Relaxed point defects in RhMg2 (I4/mmm)

Each is one defect in a periodic cell, named by the atoms that it adds and removes. Nearby atoms may have rearranged, and its site needn't be the most stable one. Unless it was free, the lattice is the bulk crystal's, which may come from another functional.

One Mg vacancy (Mg35Rh18), relaxed in r2SCAN:
53
Lattice="-9.5516 0 0 0 -9.5516 0 0 0 9.9891" pbc="T T T"
Rh -6.378 -6.378 0.019
Rh -3.174 -6.378 0.019
Rh 0 -6.389 0.021
Rh -6.378 -3.174 0.019
Rh -3.174 -3.174 0.019
Rh 0 -3.163 0.021
Rh -6.389 0 0.021
Rh -3.163 0 0.021
Mg -4.776 -7.967 1.432
Mg -7.967 -4.776 1.432
Mg -4.776 -4.776 1.419
Mg -1.585 -4.776 1.432
Mg -4.776 -1.585 1.432
Mg -8.007 -8.007 1.475
Mg -1.544 -8.007 1.475
Mg -8.007 -1.544 1.475
Mg -1.544 -1.544 1.475
Mg -6.376 -6.376 3.515
Mg -3.176 -6.376 3.515
Mg 0 -6.371 3.523
Mg -6.376 -3.176 3.515
Mg -3.176 -3.176 3.515
Mg 0 -3.181 3.523
Mg -6.371 0 3.523
Mg -3.181 0 3.523
Rh -7.979 -7.979 4.92
Rh -4.776 -7.963 4.941
Rh -1.572 -7.979 4.92
Rh -7.963 -4.776 4.941
Rh -4.776 -4.776 4.941
Rh -1.588 -4.776 4.941
Rh -7.979 -1.572 4.92
Rh -4.776 -1.588 4.941
Rh -1.572 -1.572 4.92
Mg 0 0 6.283
Mg -6.382 -6.382 6.369
Mg -3.169 -6.382 6.369
Mg 0 -6.375 6.382
Mg -6.382 -3.169 6.369
Mg -3.169 -3.169 6.369
Mg 0 -3.176 6.382
Mg -6.375 0 6.382
Mg -3.176 0 6.382
Mg -7.954 -7.954 8.551
Mg -4.776 -7.965 8.558
Mg -1.597 -7.954 8.551
Mg -7.965 -4.776 8.558
Mg -4.776 -4.776 8.553
Mg -1.587 -4.776 8.558
Mg -7.954 -1.597 8.551
Mg -4.776 -1.587 8.558
Mg -1.597 -1.597 8.551
Rh 0 0 9.906
